Relaxed surfaces of Mg3ZrCu8 (P3m1)

Miller indices refer to the conventional cell with roughly a = 5.0 Å, c = 8.0 Å. A slab's termination, or an adsorbate's site, needn't be the most stable one. Unless it was free, the lattice is the bulk crystal's, which may come from another functional.

A (0001) slab (16 Cu, 6 Mg and 2 Zr atoms), relaxed in RPBE with the first 12 atoms held:
24
Lattice="5.056 0 0 -2.528 4.3786 0 0 0 29.8254" pbc="T T F"
Mg 0 0 6.323
Cu 2.528 1.46 6.686
Mg 0 2.919 7.198
Cu 1.251 0.722 8.776
Cu 3.805 0.722 8.776
Cu 2.528 2.934 8.776
Zr 0 2.919 10.297
Cu 2.528 1.46 10.834
Mg 0 0 11.397
Cu -1.249 2.198 12.87
Cu 1.249 2.198 12.87
Cu 0 4.361 12.87
Mg 0 0 14.448
Cu 2.528 1.46 14.944
Mg 0 2.919 15.382
Cu 1.24 0.716 16.997
Cu 3.816 0.716 16.997
Cu 2.528 2.946 16.997
Zr 0 2.919 18.501
Cu 2.528 1.46 19.019
Mg 0 0 19.705
Cu -1.239 2.204 20.967
Cu 1.239 2.204 20.967
Cu 0 4.35 20.967

A (0001) slab with Cl added as an adsorbate (1 Cl, 48 Cu, 18 Mg and 6 Zr atoms), relaxed in RPBE with the first 36 atoms held:
73
Lattice="0 8.7573 0 -7.584 4.3786 0 0 0 29.8254" pbc="T T F"
Cu -3.817 2.204 6.359
Cu -1.239 2.204 6.359
Cu -5.056 4.35 6.359
Cu 0 4.35 6.359
Cu -6.345 6.582 6.359
Cu -3.767 6.582 6.359
Cu -1.289 6.582 6.359
Cu -2.528 8.728 6.359
Cu -6.295 10.961 6.359
Mg 0 0 7.622
Mg -2.528 4.379 7.622
Mg -5.056 8.757 7.622
Cu -2.528 1.46 8.307
Cu -5.056 5.838 8.307
Cu 0 5.838 8.307
Zr -5.056 2.919 8.827
Zr 0 2.919 8.827
Zr -2.528 7.298 8.827
Cu -1.243 0.718 10.33
Cu -2.528 2.943 10.33
Cu -6.341 5.096 10.33
Cu -3.771 5.096 10.33
Cu -1.285 5.096 10.33
Cu -5.056 7.322 10.33
Cu 0 7.322 10.33
Cu -6.299 9.475 10.33
Cu -3.813 9.475 10.33
Mg -5.056 2.919 11.947
Mg 0 2.919 11.947
Mg -2.528 7.298 11.947
Cu -2.528 1.46 12.376
Cu -5.056 5.838 12.376
Cu 0 5.838 12.376
Mg 0 0 12.87
Mg -2.528 4.379 12.87
Mg -5.056 8.757 12.87
Cu -6.336 6.578 14.446
Cu -1.28 6.578 14.445
Cu -3.806 2.198 14.466
Cu -1.253 2.198 14.454
Cu -5.057 4.359 14.452
Cu -0.003 4.363 14.452
Cu -3.78 6.579 14.452
Cu -2.529 8.745 14.454
Cu -6.303 10.958 14.453
Mg -7.58 4.379 15.944
Mg -2.541 4.375 15.941
Mg -5.058 8.774 15.942
Cu -2.525 1.458 16.51
Cu -5.071 5.817 16.486
Cu -7.572 10.24 16.485
Zr -0.001 2.922 16.994
Zr -2.528 7.3 16.993
Zr -5.079 2.935 17.053
Cu -1.224 0.71 18.541
Cu -1.287 5.098 18.472
Cu -5.055 7.329 18.468
Cu -2.524 2.932 18.56
Cu -6.314 5.097 18.602
Cu -3.781 5.097 18.553
Cu -6.301 9.489 18.556
Cu -3.8 9.482 18.563
Cu -7.568 11.683 18.597
Mg -5.05 2.922 20.146
Mg -7.565 7.282 20.093
Mg -2.504 7.297 20.091
Cu -2.479 1.434 20.614
Cu -0.08 5.694 20.586
Cu -4.962 5.992 20.583
Mg -2.468 4.392 20.964
Mg -5.034 8.711 20.968
Mg -0.019 0.012 21.053
Cl -5.912 12.148 22.514

A (0001) slab with Cl added as an adsorbate (1 Cl, 48 Cu, 18 Mg and 6 Zr atoms), relaxed in RPBE with the first 36 atoms held:
73
Lattice="0 8.7573 0 -7.584 4.3786 0 0 0 29.8254" pbc="T T F"
Cu -3.817 2.204 6.359
Cu -1.239 2.204 6.359
Cu -5.056 4.35 6.359
Cu 0 4.35 6.359
Cu -6.345 6.582 6.359
Cu -3.767 6.582 6.359
Cu -1.289 6.582 6.359
Cu -2.528 8.728 6.359
Cu -6.295 10.961 6.359
Mg 0 0 7.622
Mg -2.528 4.379 7.622
Mg -5.056 8.757 7.622
Cu -2.528 1.46 8.307
Cu -5.056 5.838 8.307
Cu 0 5.838 8.307
Zr -5.056 2.919 8.827
Zr 0 2.919 8.827
Zr -2.528 7.298 8.827
Cu -1.243 0.718 10.33
Cu -2.528 2.943 10.33
Cu -6.341 5.096 10.33
Cu -3.771 5.096 10.33
Cu -1.285 5.096 10.33
Cu -5.056 7.322 10.33
Cu 0 7.322 10.33
Cu -6.299 9.475 10.33
Cu -3.813 9.475 10.33
Mg -5.056 2.919 11.947
Mg 0 2.919 11.947
Mg -2.528 7.298 11.947
Cu -2.528 1.46 12.376
Cu -5.056 5.838 12.376
Cu 0 5.838 12.376
Mg 0 0 12.87
Mg -2.528 4.379 12.87
Mg -5.056 8.757 12.87
Cu -3.806 2.197 14.452
Cu -1.249 2.198 14.455
Cu -5.056 4.362 14.452
Cu 0 4.361 14.455
Cu -6.335 6.577 14.455
Cu -3.778 6.576 14.452
Cu -1.278 6.576 14.452
Cu -2.528 8.741 14.452
Cu -6.306 10.955 14.452
Mg 0 0.005 15.944
Mg -2.523 4.376 15.944
Mg -5.061 8.755 15.944
Cu -2.516 1.466 16.495
Cu -5.068 5.845 16.495
Cu 0 5.824 16.495
Zr -5.056 2.919 17.001
Zr 0 2.919 17.011
Zr -2.528 7.298 17.001
Cu -3.756 5.087 18.485
Cu 0 7.34 18.485
Cu -3.828 9.466 18.485
Cu -1.256 0.733 18.581
Cu -2.521 2.925 18.581
Cu -6.328 5.111 18.581
Cu -1.266 5.1 18.581
Cu -5.063 7.303 18.581
Cu -6.318 9.478 18.581
Mg 0 2.919 20.024
Mg -5.056 2.919 20.127
Mg -2.528 7.298 20.127
Cu -4.917 5.758 20.601
Cu 0 5.999 20.601
Cu -2.667 10.136 20.601
Mg 0 0.03 21.022
Mg -2.502 4.364 21.022
Mg -5.082 8.742 21.022
Cl 0 2.919 22.456

A (0001) slab with OH added as an adsorbate (48 Cu, 1 H, 18 Mg, 1 O and 6 Zr atoms), relaxed in RPBE with the first 36 atoms held:
74
Lattice="0 8.7573 0 -7.584 4.3786 0 0 0 29.8254" pbc="T T F"
Cu -3.817 2.204 6.359
Cu -1.239 2.204 6.359
Cu -5.056 4.35 6.359
Cu 0 4.35 6.359
Cu -6.345 6.582 6.359
Cu -3.767 6.582 6.359
Cu -1.289 6.582 6.359
Cu -2.528 8.728 6.359
Cu -6.295 10.961 6.359
Mg 0 0 7.622
Mg -2.528 4.379 7.622
Mg -5.056 8.757 7.622
Cu -2.528 1.46 8.307
Cu -5.056 5.838 8.307
Cu 0 5.838 8.307
Zr -5.056 2.919 8.827
Zr 0 2.919 8.827
Zr -2.528 7.298 8.827
Cu -1.243 0.718 10.33
Cu -2.528 2.943 10.33
Cu -6.341 5.096 10.33
Cu -3.771 5.096 10.33
Cu -1.285 5.096 10.33
Cu -5.056 7.322 10.33
Cu 0 7.322 10.33
Cu -6.299 9.475 10.33
Cu -3.813 9.475 10.33
Mg -5.056 2.919 11.947
Mg 0 2.919 11.947
Mg -2.528 7.298 11.947
Cu -2.528 1.46 12.376
Cu -5.056 5.838 12.376
Cu 0 5.838 12.376
Mg 0 0 12.87
Mg -2.528 4.379 12.87
Mg -5.056 8.757 12.87
Cu -5.058 4.359 14.443
Cu -3.776 6.575 14.449
Cu -2.526 8.738 14.444
Cu -3.809 10.953 14.449
Cu -1.246 2.199 14.453
Cu 0 4.362 14.468
Cu -6.339 6.578 14.453
Cu -1.276 6.572 14.455
Cu -6.308 10.951 14.456
Mg 0 0.005 15.943
Mg -2.517 4.367 15.942
Mg -5.068 8.746 15.942
Cu -2.507 1.459 16.481
Cu -5.077 5.837 16.479
Cu -0.001 5.843 16.512
Zr -2.525 7.293 16.997
Zr -5.059 11.671 16.995
Zr -0.001 2.891 17.072
Cu -2.516 2.934 18.549
Cu -3.768 5.095 18.468
Cu -5.066 7.313 18.544
Cu -3.813 9.474 18.472
Cu -1.255 0.735 18.586
Cu -6.328 5.113 18.582
Cu -1.274 5.106 18.563
Cu -6.308 9.486 18.559
Cu -7.583 11.716 18.561
Mg -5.06 2.945 20.092
Mg -2.519 7.323 20.09
Mg -7.58 7.283 20.209
Cu -4.869 5.856 20.583
Cu -2.716 10.233 20.589
Cu -7.581 10.254 20.634
Mg -2.568 4.431 20.956
Mg -5.014 8.808 20.953
Mg -7.576 13.118 21.052
O -0.057 1.764 21.895
H -7.527 6.433 22.81

A (0001) slab with OH added as an adsorbate (48 Cu, 1 H, 18 Mg, 1 O and 6 Zr atoms), relaxed in RPBE with the first 36 atoms held:
74
Lattice="0 8.7573 0 -7.584 4.3786 0 0 0 29.8254" pbc="T T F"
Cu -3.817 2.204 6.359
Cu -1.239 2.204 6.359
Cu -5.056 4.35 6.359
Cu 0 4.35 6.359
Cu -6.345 6.582 6.359
Cu -3.767 6.582 6.359
Cu -1.289 6.582 6.359
Cu -2.528 8.728 6.359
Cu -6.295 10.961 6.359
Mg 0 0 7.622
Mg -2.528 4.379 7.622
Mg -5.056 8.757 7.622
Cu -2.528 1.46 8.307
Cu -5.056 5.838 8.307
Cu 0 5.838 8.307
Zr -5.056 2.919 8.827
Zr 0 2.919 8.827
Zr -2.528 7.298 8.827
Cu -1.243 0.718 10.33
Cu -2.528 2.943 10.33
Cu -6.341 5.096 10.33
Cu -3.771 5.096 10.33
Cu -1.285 5.096 10.33
Cu -5.056 7.322 10.33
Cu 0 7.322 10.33
Cu -6.299 9.475 10.33
Cu -3.813 9.475 10.33
Mg -5.056 2.919 11.947
Mg 0 2.919 11.947
Mg -2.528 7.298 11.947
Cu -2.528 1.46 12.376
Cu -5.056 5.838 12.376
Cu 0 5.838 12.376
Mg 0 0 12.87
Mg -2.528 4.379 12.87
Mg -5.056 8.757 12.87
Cu -3.806 2.199 14.451
Cu -1.249 2.198 14.454
Cu -5.057 4.362 14.451
Cu 0 4.361 14.454
Cu -6.335 6.577 14.454
Cu -3.778 6.577 14.451
Cu -1.279 6.575 14.451
Cu -2.527 8.741 14.451
Cu -6.305 10.954 14.451
Mg 0 0.006 15.943
Mg -2.523 4.376 15.943
Mg -5.061 8.754 15.943
Cu -2.518 1.465 16.493
Cu -5.066 5.844 16.493
Cu 0 5.827 16.493
Zr -5.056 2.919 17.003
Zr 0 2.919 17.016
Zr -2.528 7.298 17.003
Cu -3.752 5.085 18.483
Cu 0 7.344 18.483
Cu -3.832 9.464 18.483
Cu -1.26 0.733 18.581
Cu -2.523 2.921 18.581
Cu -6.324 5.112 18.581
Cu -1.263 5.103 18.581
Cu -5.061 7.3 18.581
Cu -6.321 9.482 18.581
Mg 0 2.919 20.019
Mg -5.056 2.919 20.14
Mg -2.528 7.298 20.14
Cu -4.891 5.743 20.607
Cu 0 6.028 20.607
Cu -2.693 10.122 20.607
Mg 0 0.078 21.015
Mg -2.46 4.34 21.015
Mg -5.124 8.718 21.015
O 0 2.919 21.931
H 0 2.919 22.895
